Relaxed structures: P3121 GeO2(01-11) on Ia-3 Ho2O3(100)

3 cells of GeO2(01-11) on 1 of Ho2O3(100), with [1-101] along [001]; the film is strained by +4.9% and +0.4% in the plane and −0.3% along its normal. The learned potential PET-MAD placed the film on the substrate, for up to three pairs of terminations. DFT then relaxed up to 6 Å on each side of the interface, with the rest of the substrate held and the rest of the film rigid, and the same atoms of each slab alone.

The interface (54 Ge, 64 Ho and 204 O atoms), relaxed in r2SCAN+rVV10:
322
Lattice="10.4998 0 0 0 10.4998 0 0 0 57.6" pbc="T T F"
O 8.845 6.673 6.591
O 3.603 9.084 6.591
Ho 4.662 7.722 7.756
Ho 9.909 8.031 7.757
Ho 8.025 5.358 8.029
Ho 2.775 10.396 8.028
O 6.487 6.925 8.776
O 1.237 8.829 8.772
O 4.114 1.453 8.901
O 9.361 3.801 8.898
O 3.587 6.316 8.962
O 8.838 9.434 8.965
O 1.332 1.176 9.3
O 6.581 4.077 9.302
O 9.347 6.61 9.354
O 4.095 9.141 9.353
Ho 2.735 2.486 10.246
Ho 7.984 2.767 10.247
Ho 5.275 5.522 10.263
Ho 2.553 7.793 10.321
Ho 7.806 7.957 10.324
Ho 0.026 10.231 10.262
Ho 5.154 0.298 10.387
Ho 10.405 4.952 10.385
O 9.376 1.296 11.385
O 4.125 3.955 11.387
O 1.107 6.496 11.422
O 6.358 9.255 11.422
O 6.526 1.61 11.623
O 1.275 3.642 11.625
O 3.657 1.135 11.72
O 8.909 4.117 11.72
O 6.844 6.392 11.704
O 1.592 9.36 11.702
O 3.962 6.815 11.829
O 9.213 8.938 11.832
Ho 7.878 0.021 12.623
Ho 2.629 5.23 12.623
Ho 4.944 2.639 12.962
Ho 10.195 2.611 12.962
Ho 5.569 7.843 12.979
Ho 0.319 7.907 12.979
Ho 2.625 0 13.341
Ho 7.875 5.25 13.341
O 1.265 1.594 14.141
O 6.515 3.656 14.141
O 9.235 6.844 14.141
O 3.985 8.906 14.141
O 8.906 1.14 14.265
O 3.656 4.11 14.265
O 1.594 6.39 14.265
O 6.844 9.36 14.265
O 4.11 1.265 14.594
O 9.36 3.985 14.594
O 6.39 6.515 14.594
O 1.14 9.235 14.594
Ho 0 0.34 15.625
Ho 2.625 2.625 15.625
Ho 7.875 2.625 15.625
Ho 5.25 4.91 15.625
Ho 0 5.59 15.625
Ho 2.625 7.875 15.625
Ho 7.875 7.875 15.625
Ho 5.25 10.159 15.625
O 6.39 1.265 16.657
O 1.14 3.985 16.657
O 4.11 6.515 16.657
O 9.36 9.235 16.657
O 1.594 1.14 16.985
O 6.844 4.11 16.985
O 8.906 6.39 16.985
O 3.656 9.36 16.985
O 9.235 1.594 17.11
O 3.985 3.656 17.11
O 1.265 6.844 17.11
O 6.515 8.906 17.11
Ho 7.875 0 17.91
Ho 2.625 5.25 17.91
Ho 0.34 2.625 18.25
Ho 5.59 2.625 18.25
Ho 4.91 7.875 18.25
Ho 10.159 7.875 18.25
Ho 2.625 0 18.591
Ho 7.875 5.25 18.591
O 3.985 1.594 19.391
O 9.235 3.656 19.391
O 6.515 6.844 19.391
O 1.265 8.906 19.391
O 6.844 1.14 19.515
O 1.594 4.11 19.515
O 3.656 6.39 19.515
O 8.906 9.36 19.515
O 1.14 1.265 19.844
O 6.39 3.985 19.844
O 9.36 6.515 19.844
O 4.11 9.235 19.844
Ho 5.25 0.34 20.875
Ho 2.625 2.625 20.875
Ho 7.875 2.625 20.875
Ho 0 4.91 20.875
Ho 5.25 5.59 20.875
Ho 2.625 7.875 20.875
Ho 7.875 7.875 20.875
Ho 0 10.159 20.875
O 9.36 1.265 21.907
O 4.11 3.985 21.907
O 1.14 6.515 21.907
O 6.39 9.235 21.907
O 3.656 1.14 22.235
O 8.906 4.11 22.235
O 6.844 6.39 22.235
O 1.594 9.36 22.235
O 6.515 1.594 22.36
O 1.265 3.656 22.36
O 3.985 6.844 22.36
O 9.235 8.906 22.36
Ho 7.892 0.023 23.136
Ho 2.631 5.218 23.152
Ho 4.912 2.64 23.482
Ho 10.211 2.604 23.479
Ho 0.306 7.875 23.533
Ho 5.547 7.9 23.506
Ho 7.91 5.294 23.85
Ho 2.659 10.472 23.877
O 6.537 3.713 24.497
O 1.352 1.587 24.627
O 8.956 1.145 24.687
O 3.644 4.081 24.762
O 1.579 6.346 24.786
O 6.821 9.409 24.765
O 9.255 6.832 24.904
O 4.009 8.92 24.91
O 9.459 3.994 25.017
O 6.373 6.581 25.021
O 4.181 1.258 25.072
O 1.165 9.195 25.066
Ho 7.938 2.674 25.977
Ho 5.255 4.986 26.047
Ho 0.037 0.324 26.096
Ho 5.397 10.269 26.138
Ho 2.747 2.526 26.207
Ho 0.115 5.489 26.158
Ho 2.503 7.716 26.196
Ho 7.72 7.998 26.187
O 9.103 9.432 26.858
O 7.071 4.3 27.144
O 3.893 6.339 27.07
O 6.489 1.455 27.207
O 1.275 3.884 27.237
O 1.646 1.065 27.436
O 9.303 1.777 27.48
O 4.247 3.634 27.642
O 1.24 6.648 27.612
O 6.472 9.111 27.599
Ho 7.951 0.113 28.273
Ho 2.648 5.133 28.375
Ho 6.121 3.281 28.665
Ho 0.477 2.267 28.761
O 9.901 10.4 29.372
O 6.403 5.406 29.529
O 2.349 3.132 29.701
O 7.262 1.626 30.032
O 10.3 4.25 29.981
O 4.675 1.769 30.786
O 7.754 7.845 30.842
Ge 6.989 6.207 30.883
Ge 10.424 10.092 30.93
Ge 3.411 2.964 30.998
O 4.159 4.579 30.972
O 0.871 1.104 31.124
O 0.875 8.602 31.214
Ge 6.291 1.34 31.412
Ge 9.703 4.633 31.51
O 8.041 5.092 31.766
O 6.34 10.166 32.015
O 5.714 6.655 32.096
Ge 7.699 9.038 32.123
O 2.749 6.613 32.163
O 9.179 9.985 32.172
Ge 4.283 5.721 32.279
Ge 0.94 2.185 32.503
O 10.41 6.017 32.512
Ge 1.911 8.084 32.469
O 2.564 2.837 32.552
O 10.069 3.254 32.62
O 6.48 2.502 32.728
O 2.931 9.444 32.821
O 7.732 8.256 33.702
O 4.328 4.871 33.808
O 0.846 1.118 33.88
Ge 7.319 2.597 34.235
Ge 0.27 5.948 34.19
O 1.076 7.675 34.204
O 4.587 0.69 34.326
Ge 3.863 9.618 34.285
O 8.384 1.208 34.356
O 8.109 4.152 34.39
O 4.887 8.213 34.379
O 1.406 4.672 34.454
Ge 6.538 8.062 34.943
Ge 10 1.063 34.971
Ge 3.069 4.558 34.962
O 6.187 2.575 35.585
O 3.259 2.969 35.642
O 9.687 6.075 35.585
O 6.759 6.469 35.642
O 2.687 9.575 35.585
O 10.259 9.969 35.642
Ge 4.603 1.84 35.652
Ge 8.103 5.34 35.652
Ge 1.103 8.84 35.652
O 10.153 2.357 36.122
O 3.153 5.857 36.122
O 6.653 9.357 36.122
O 4.525 1.039 37.196
O 8.025 4.539 37.196
O 1.025 8.039 37.196
O 1.629 1.111 37.644
Ge 0.489 2.45 37.648
O 5.129 4.611 37.644
Ge 3.989 5.95 37.648
O 8.629 8.111 37.644
Ge 7.489 9.45 37.648
O 8.211 0.54 37.714
O 1.212 4.04 37.714
O 4.711 7.54 37.714
Ge 3.219 0.908 38.347
Ge 6.719 4.408 38.347
Ge 10.219 7.908 38.347
Ge 8.26 1.684 39.047
O 9.844 2.418 38.98
O 6.916 2.813 39.037
Ge 1.26 5.184 39.047
O 2.844 5.918 38.98
O 10.416 6.313 39.037
Ge 4.76 8.684 39.047
O 6.344 9.418 38.98
O 3.416 9.813 39.037
O 3.309 2.201 39.517
O 6.809 5.701 39.517
O 10.309 9.201 39.517
O 8.182 0.882 40.591
O 1.182 4.382 40.591
O 4.682 7.882 40.591
O 5.286 0.954 41.039
Ge 4.145 2.293 41.043
O 8.786 4.454 41.039
Ge 7.645 5.793 41.043
O 1.786 7.954 41.039
Ge 0.645 9.293 41.043
O 1.368 0.383 41.109
O 4.868 3.883 41.109
O 8.368 7.383 41.109
Ge 6.876 0.752 41.742
Ge 10.376 4.252 41.742
Ge 3.376 7.752 41.742
Ge 1.417 1.527 42.442
O 3.001 2.262 42.375
O 0.072 2.656 42.432
Ge 4.917 5.027 42.442
O 6.5 5.762 42.375
O 3.572 6.156 42.432
Ge 8.416 8.527 42.442
O 10 9.261 42.375
O 7.072 9.656 42.432
O 6.966 2.044 42.912
O 10.466 5.544 42.912
O 3.466 9.044 42.912
O 1.338 0.726 43.986
O 4.838 4.226 43.986
O 8.338 7.726 43.986
O 8.943 0.797 44.434
Ge 7.802 2.136 44.438
O 1.943 4.297 44.434
Ge 0.802 5.636 44.438
O 5.443 7.797 44.434
Ge 4.302 9.136 44.438
O 5.025 0.227 44.505
O 8.525 3.727 44.505
O 1.525 7.226 44.505
Ge 0.036 0.605 45.132
Ge 3.536 4.105 45.132
Ge 7.036 7.604 45.132
O 3.629 2.434 45.649
O 7.129 5.934 45.649
O 0.129 9.434 45.649
Ge 4.96 1.368 45.822
Ge 8.46 4.868 45.822
Ge 1.46 8.368 45.822
O 6.639 2.1 45.88
O 10.139 5.6 45.88
O 3.139 9.1 45.88
O 0.204 1.786 46.375
O 3.704 5.286 46.375
O 7.204 8.786 46.375
O 4.833 0.487 47.311
O 8.333 3.987 47.311
O 1.333 7.487 47.311
Ge 7.019 2.919 47.726
Ge 0.019 6.419 47.726
Ge 3.519 9.919 47.726
O 1.933 0.08 47.844
O 5.432 3.58 47.844
O 8.932 7.08 47.844
Ge 1.012 1.625 47.946
Ge 4.512 5.125 47.946
Ge 8.012 8.625 47.946
O 2.087 2.967 48.112
O 5.587 6.467 48.112
O 9.087 9.967 48.112
O 7.422 1.662 48.755
O 0.422 5.162 48.755
O 3.922 8.662 48.755
O 10.301 1.67 49.161
O 3.301 5.17 49.161
O 6.801 8.67 49.161
Ge 8.85 0.688 49.427
Ge 1.85 4.188 49.427
Ge 5.35 7.688 49.427
O 8.507 0.152 50.956
O 1.507 3.652 50.956
O 5.007 7.152 50.956

The strained slab of P3121 GeO2(01-11) alone (54 Ge and 108 O atoms), relaxed in r2SCAN+rVV10:
162
Lattice="10.4998 0 0 0 10.4998 0 0 0 35.84" pbc="T T F"
O 6.065 6.065 7.113
O 9.683 9.779 7.081
O 1.716 3.013 8.526
Ge 6.844 6.403 8.506
Ge 10.31 9.942 8.583
O 7.867 7.819 8.825
O 4.285 4.425 8.929
O 4.425 1.557 8.955
O 1.035 0.573 9.126
O 7.858 4.908 9.076
Ge 3.328 2.997 9.168
O 0.661 8.343 9.162
Ge 1.058 2.075 10.026
Ge 9.195 4.528 10.009
O 5.777 6.629 10.001
Ge 7.756 9.057 10.008
O 6.167 9.956 10.046
O 9.094 10.129 9.956
Ge 4.345 5.696 10.114
O 2.777 6.552 10.138
Ge 5.523 1.039 10.153
O 9.939 3.006 10.195
Ge 1.981 8.085 10.151
O 6.51 2.388 10.633
O 10.047 5.933 10.598
O 3.035 9.404 10.597
O 2.688 2.644 10.783
O 0.824 1.21 11.63
O 7.821 8.287 11.61
O 4.409 4.874 11.683
O 4.659 0.659 12.056
Ge 7.386 2.543 12.133
O 8.13 4.174 12.109
Ge 0.368 6.032 12.12
O 1.134 7.681 12.083
Ge 3.862 9.521 12.114
O 1.439 4.696 12.25
O 8.391 1.163 12.322
O 4.909 8.165 12.294
Ge 10.087 1.071 12.764
Ge 3.104 4.555 12.766
Ge 6.589 8.066 12.783
O 6.211 2.577 13.426
O 9.711 6.077 13.426
O 2.712 9.577 13.426
Ge 4.628 1.842 13.493
O 3.283 2.971 13.483
Ge 8.127 5.342 13.493
O 6.783 6.471 13.483
Ge 1.128 8.842 13.493
O 10.283 9.971 13.483
O 10.177 2.359 13.963
O 3.177 5.859 13.963
O 6.677 9.359 13.963
O 4.549 1.041 15.037
O 8.049 4.541 15.037
O 1.049 8.041 15.037
O 1.654 1.113 15.485
Ge 0.513 2.452 15.489
O 5.154 4.613 15.485
Ge 4.013 5.952 15.489
O 8.653 8.113 15.485
Ge 7.513 9.451 15.489
O 8.236 0.542 15.556
O 1.236 4.042 15.556
O 4.736 7.542 15.556
Ge 3.244 0.91 16.188
Ge 6.744 4.41 16.188
Ge 10.243 7.91 16.188
O 9.868 2.42 16.821
O 2.868 5.92 16.821
O 6.368 9.42 16.821
Ge 8.284 1.686 16.888
O 6.94 2.815 16.878
Ge 1.284 5.186 16.888
O 10.44 6.315 16.878
Ge 4.784 8.685 16.888
O 3.44 9.815 16.878
O 3.334 2.203 17.359
O 6.834 5.703 17.359
O 10.334 9.203 17.359
O 8.206 0.884 18.432
O 1.206 4.384 18.432
O 4.706 7.884 18.432
O 5.31 0.956 18.88
Ge 4.17 2.295 18.885
O 8.81 4.456 18.88
Ge 7.67 5.795 18.885
O 1.81 7.956 18.88
Ge 0.67 9.295 18.885
O 1.392 0.385 18.951
O 4.892 3.885 18.951
O 8.392 7.385 18.951
Ge 6.9 0.754 19.583
Ge 10.4 4.254 19.583
Ge 3.4 7.753 19.583
O 3.025 2.264 20.216
O 6.525 5.763 20.216
O 10.025 9.263 20.216
Ge 1.441 1.529 20.283
O 0.097 2.658 20.273
Ge 4.941 5.029 20.283
O 3.597 6.158 20.273
Ge 8.441 8.529 20.283
O 7.097 9.658 20.273
O 6.99 2.046 20.754
O 10.49 5.546 20.754
O 3.49 9.046 20.754
O 1.363 0.728 21.827
O 4.863 4.228 21.827
O 8.363 7.727 21.827
O 5.049 0.229 22.346
O 8.967 0.799 22.275
Ge 7.826 2.138 22.28
O 8.549 3.728 22.346
O 1.967 4.299 22.275
Ge 0.827 5.638 22.28
O 1.549 7.228 22.346
O 5.467 7.799 22.275
Ge 4.326 9.138 22.28
Ge 0.06 0.607 22.973
Ge 3.56 4.106 22.973
Ge 7.06 7.606 22.973
O 3.653 2.436 23.49
O 7.153 5.936 23.49
O 0.153 9.436 23.49
Ge 4.984 1.37 23.663
O 6.663 2.102 23.722
Ge 8.484 4.87 23.663
O 10.163 5.602 23.722
Ge 1.484 8.37 23.663
O 3.163 9.102 23.722
O 0.228 1.788 24.216
O 3.728 5.288 24.216
O 7.228 8.788 24.216
O 4.857 0.489 25.153
O 8.357 3.989 25.153
O 1.357 7.489 25.153
Ge 7.043 2.921 25.567
Ge 0.043 6.421 25.567
Ge 3.543 9.921 25.567
O 1.957 0.082 25.685
O 5.457 3.582 25.685
O 8.957 7.082 25.685
Ge 1.036 1.627 25.787
Ge 4.536 5.127 25.787
Ge 8.036 8.627 25.787
O 2.112 2.969 25.954
O 5.612 6.469 25.954
O 9.112 9.969 25.954
O 7.446 1.664 26.596
O 0.446 5.164 26.596
O 3.946 8.664 26.596
O 10.325 1.672 27.002
O 3.325 5.172 27.002
O 6.825 8.671 27.002
Ge 8.874 0.69 27.269
Ge 1.875 4.19 27.269
Ge 5.375 7.69 27.269
O 8.531 0.154 28.797
O 1.532 3.654 28.797
O 5.032 7.154 28.797

The interface (54 Ge, 64 Ho and 204 O atoms), relaxed in r2SCAN+rVV10:
322
Lattice="10.4998 0 0 0 10.4998 0 0 0 60.48" pbc="T T F"
O 3.677 9.161 7.703
Ho 0.557 2.862 8.928
Ho 4.654 7.754 8.889
Ho 2.779 10.313 9.216
Ho 7.86 5.265 9.442
O 9.245 3.52 9.681
O 6.533 6.981 9.729
O 3.991 1.462 10.039
O 1.083 1.261 10.11
O 1.555 4.096 10.124
O 3.67 6.383 10.142
O 1.288 8.959 10.108
O 4.166 9.145 10.493
O 6.629 4.068 10.599
O 9.12 6.418 10.63
O 7.635 0.222 10.754
Ho 5.385 0.322 11.389
Ho 7.992 2.403 11.392
Ho 2.751 2.59 11.442
Ho 7.696 7.997 11.436
Ho 0.023 10.147 11.429
Ho 5.2 5.531 11.495
Ho 2.555 7.813 11.474
Ho 0.01 4.958 11.551
O 4.124 3.954 12.533
O 9.545 1.265 12.596
O 1.098 6.508 12.59
O 6.269 9.219 12.661
O 8.922 4.049 12.817
O 6.831 6.456 12.796
O 9.211 8.884 12.804
O 3.699 1.117 12.862
O 6.561 1.648 12.937
O 1.302 3.641 12.949
O 1.528 9.398 12.874
O 3.953 6.789 13
Ho 7.875 0.004 13.734
Ho 2.616 5.223 13.824
Ho 4.937 2.592 14.124
Ho 10.196 2.64 14.142
Ho 0.303 7.9 14.128
Ho 5.541 7.85 14.157
Ho 2.625 0 14.495
Ho 7.875 5.25 14.495
O 1.265 1.594 15.295
O 6.515 3.656 15.295
O 9.235 6.844 15.295
O 3.985 8.906 15.295
O 8.906 1.14 15.42
O 3.656 4.11 15.42
O 1.594 6.39 15.42
O 6.844 9.36 15.42
O 4.11 1.265 15.748
O 9.36 3.985 15.748
O 6.39 6.515 15.748
O 1.14 9.235 15.748
Ho 0 0.34 16.779
Ho 2.625 2.625 16.779
Ho 7.875 2.625 16.779
Ho 5.25 4.91 16.779
Ho 0 5.59 16.779
Ho 2.625 7.875 16.779
Ho 7.875 7.875 16.779
Ho 5.25 10.159 16.779
O 6.39 1.265 17.811
O 1.14 3.985 17.811
O 4.11 6.515 17.811
O 9.36 9.235 17.811
O 1.594 1.14 18.139
O 6.844 4.11 18.139
O 8.906 6.39 18.139
O 3.656 9.36 18.139
O 9.235 1.594 18.264
O 3.985 3.656 18.264
O 1.265 6.844 18.264
O 6.515 8.906 18.264
Ho 7.875 0 19.064
Ho 2.625 5.25 19.064
Ho 0.34 2.625 19.404
Ho 5.59 2.625 19.404
Ho 4.91 7.875 19.404
Ho 10.159 7.875 19.404
Ho 2.625 0 19.745
Ho 7.875 5.25 19.745
O 3.985 1.594 20.545
O 9.235 3.656 20.545
O 6.515 6.844 20.545
O 1.265 8.906 20.545
O 6.844 1.14 20.669
O 1.594 4.11 20.669
O 3.656 6.39 20.669
O 8.906 9.36 20.669
O 1.14 1.265 20.998
O 6.39 3.985 20.998
O 9.36 6.515 20.998
O 4.11 9.235 20.998
Ho 5.25 0.34 22.029
Ho 2.625 2.625 22.029
Ho 7.875 2.625 22.029
Ho 0 4.91 22.029
Ho 5.25 5.59 22.029
Ho 2.625 7.875 22.029
Ho 7.875 7.875 22.029
Ho 0 10.159 22.029
O 9.36 1.265 23.061
O 4.11 3.985 23.061
O 1.14 6.515 23.061
O 6.39 9.235 23.061
O 3.656 1.14 23.389
O 8.906 4.11 23.389
O 6.844 6.39 23.389
O 1.594 9.36 23.389
O 6.515 1.594 23.514
O 1.265 3.656 23.514
O 3.985 6.844 23.514
O 9.235 8.906 23.514
Ho 7.893 0.015 24.323
Ho 2.634 5.223 24.346
Ho 0.301 7.861 24.616
Ho 4.942 2.642 24.65
Ho 10.175 2.599 24.673
Ho 5.576 7.888 24.661
Ho 7.857 5.225 24.987
Ho 2.628 0.014 25.052
O 1.297 1.618 25.849
O 6.543 3.644 25.791
O 9.208 6.822 25.787
O 8.958 1.107 25.931
O 3.672 4.049 25.943
O 1.592 6.436 25.914
O 6.835 9.386 25.922
O 3.997 8.937 25.962
O 1.038 9.216 26.147
O 4.251 1.269 26.197
O 9.364 3.965 26.221
O 6.368 6.528 26.226
Ho 10.469 5.55 27.225
Ho 2.502 7.879 27.247
Ho 5.24 4.95 27.281
Ho 7.819 7.802 27.322
Ho 5.351 10.196 27.29
Ho 0.075 0.297 27.384
Ho 2.736 2.499 27.365
Ho 7.971 2.64 27.352
O 2.237 0.368 28.068
O 1.365 4.083 28.066
O 3.837 6.419 28.17
O 6.435 1.28 28.541
O 6.822 4.107 28.526
O 9.417 9.119 28.522
O 8.923 6.347 28.62
O 9.219 1.417 28.738
O 1.167 6.969 28.733
O 6.554 8.99 28.658
O 4.026 3.643 28.922
Ho 2.506 5.227 29.357
Ho 7.924 10.378 29.512
Ho 5.79 2.877 29.868
Ho 9.984 7.481 29.894
O 0.918 5.497 30.993
O 4.582 1.387 31.05
O 8.442 8.844 31.21
O 6.877 3.419 31.816
Ge 3.877 1.673 32.523
Ge 0.266 5.241 32.524
O 2.972 3.214 32.649
Ge 7.482 8.825 32.608
O 9.885 6.81 32.718
O 6.564 10.323 32.666
O 9.688 3.895 32.833
O 2.822 0.259 32.92
O 6.453 7.375 32.866
Ge 7.974 3.576 33.079
O 1.491 5.304 33.833
O 4.47 5.401 33.797
Ge 2.983 4.41 33.907
Ge 6.495 1.001 33.966
O 4.933 1.774 33.963
Ge 9.961 7.934 34.036
O 0.974 8.858 33.975
O 7.89 2.061 34.061
Ge 5.364 6.855 34.091
O 8.512 8.888 34.06
Ge 1.722 10.409 34.156
O 7.581 4.891 34.29
O 0.751 1.297 34.511
O 4.332 8.226 34.485
O 6.465 0.073 35.474
O 2.977 3.639 35.485
O 9.938 7.053 35.54
Ge 7.003 4.822 35.903
O 6.157 6.51 35.891
O 2.652 10.031 35.885
Ge 10.37 1.484 36.009
O 9.665 3.069 36.04
Ge 3.44 8.363 35.968
O 9.374 0.066 36.137
O 5.878 3.521 36.122
O 2.357 7.019 36.094
Ge 4.224 3.423 36.667
Ge 0.716 6.906 36.695
Ge 7.712 10.427 36.66
O 1.069 1.434 37.299
O 8.069 4.934 37.299
O 4.569 8.434 37.299
Ge 2.653 0.7 37.366
O 3.997 1.829 37.356
Ge 9.653 4.2 37.366
O 0.497 5.329 37.356
Ge 6.153 7.7 37.366
O 7.497 8.829 37.356
O 7.604 1.217 37.837
O 4.104 4.717 37.837
O 0.604 8.217 37.837
O 9.731 3.398 38.91
O 6.231 6.898 38.91
O 2.731 10.398 38.91
Ge 6.768 1.309 39.363
O 6.045 2.899 39.429
O 2.127 3.47 39.358
Ge 3.268 4.809 39.363
O 2.545 6.399 39.429
O 9.127 6.97 39.358
Ge 10.267 8.309 39.363
O 9.545 9.899 39.429
O 5.627 10.47 39.358
Ge 0.537 3.268 40.062
Ge 7.537 6.768 40.062
Ge 4.037 10.268 40.062
O 7.912 1.278 40.695
O 4.412 4.778 40.695
O 0.912 8.277 40.695
Ge 9.496 0.543 40.761
O 0.341 1.672 40.752
Ge 5.996 4.043 40.761
O 7.34 5.172 40.752
Ge 2.496 7.543 40.761
O 3.841 8.672 40.752
O 3.947 1.06 41.232
O 0.447 4.56 41.232
O 7.447 8.06 41.232
O 6.075 3.242 42.305
O 2.575 6.742 42.305
O 9.575 10.241 42.305
Ge 3.111 1.152 42.758
O 2.388 2.743 42.824
O 8.97 3.313 42.753
Ge 10.111 4.652 42.758
O 9.388 6.243 42.824
O 5.47 6.813 42.753
Ge 6.611 8.152 42.758
O 5.888 9.742 42.824
O 1.97 10.313 42.753
Ge 7.38 3.111 43.457
Ge 3.88 6.611 43.457
Ge 0.38 10.111 43.457
O 4.256 1.121 44.09
O 7.184 1.516 44.147
O 0.756 4.621 44.09
O 3.684 5.015 44.147
O 7.756 8.121 44.09
O 0.184 8.515 44.147
Ge 5.84 0.386 44.157
Ge 2.34 3.886 44.157
Ge 9.34 7.386 44.157
O 0.29 0.903 44.627
O 7.29 4.403 44.627
O 3.79 7.903 44.627
O 2.418 3.085 45.701
O 9.418 6.585 45.701
O 5.918 10.085 45.701
O 5.314 3.157 46.149
O 1.814 6.657 46.149
O 8.814 10.156 46.149
Ge 9.954 0.996 46.153
O 9.231 2.586 46.219
Ge 6.454 4.496 46.153
O 5.731 6.086 46.219
Ge 2.954 7.996 46.153
O 2.232 9.586 46.219
Ge 3.72 2.964 46.846
Ge 0.22 6.464 46.846
Ge 7.22 9.964 46.846
O 3.627 1.293 47.364
O 0.128 4.793 47.364
O 7.127 8.293 47.364
Ge 2.297 0.227 47.537
Ge 9.296 3.727 47.537
Ge 5.797 7.227 47.537
O 0.618 0.959 47.595
O 7.617 4.459 47.595
O 4.117 7.959 47.595
O 7.052 0.645 48.089
O 3.553 4.145 48.089
O 0.053 7.645 48.089
O 9.423 2.846 49.026
O 5.923 6.346 49.026
O 2.423 9.846 49.026
Ge 0.238 1.778 49.441
Ge 7.237 5.278 49.441
Ge 3.737 8.778 49.441
O 1.824 2.44 49.558
O 8.824 5.94 49.558
O 5.324 9.44 49.558
Ge 6.244 0.484 49.661
Ge 2.744 3.984 49.661
Ge 9.744 7.484 49.661
O 5.169 1.827 49.827
O 1.669 5.327 49.827
O 8.669 8.826 49.827
O 10.334 0.521 50.47
O 6.834 4.021 50.47
O 3.334 7.521 50.47
O 7.455 0.529 50.876
O 3.955 4.029 50.876
O 0.456 7.529 50.876
Ge 5.406 3.047 51.142
Ge 1.906 6.547 51.142
Ge 8.906 10.047 51.142
O 5.749 2.512 52.67
O 2.249 6.011 52.67
O 9.249 9.511 52.67
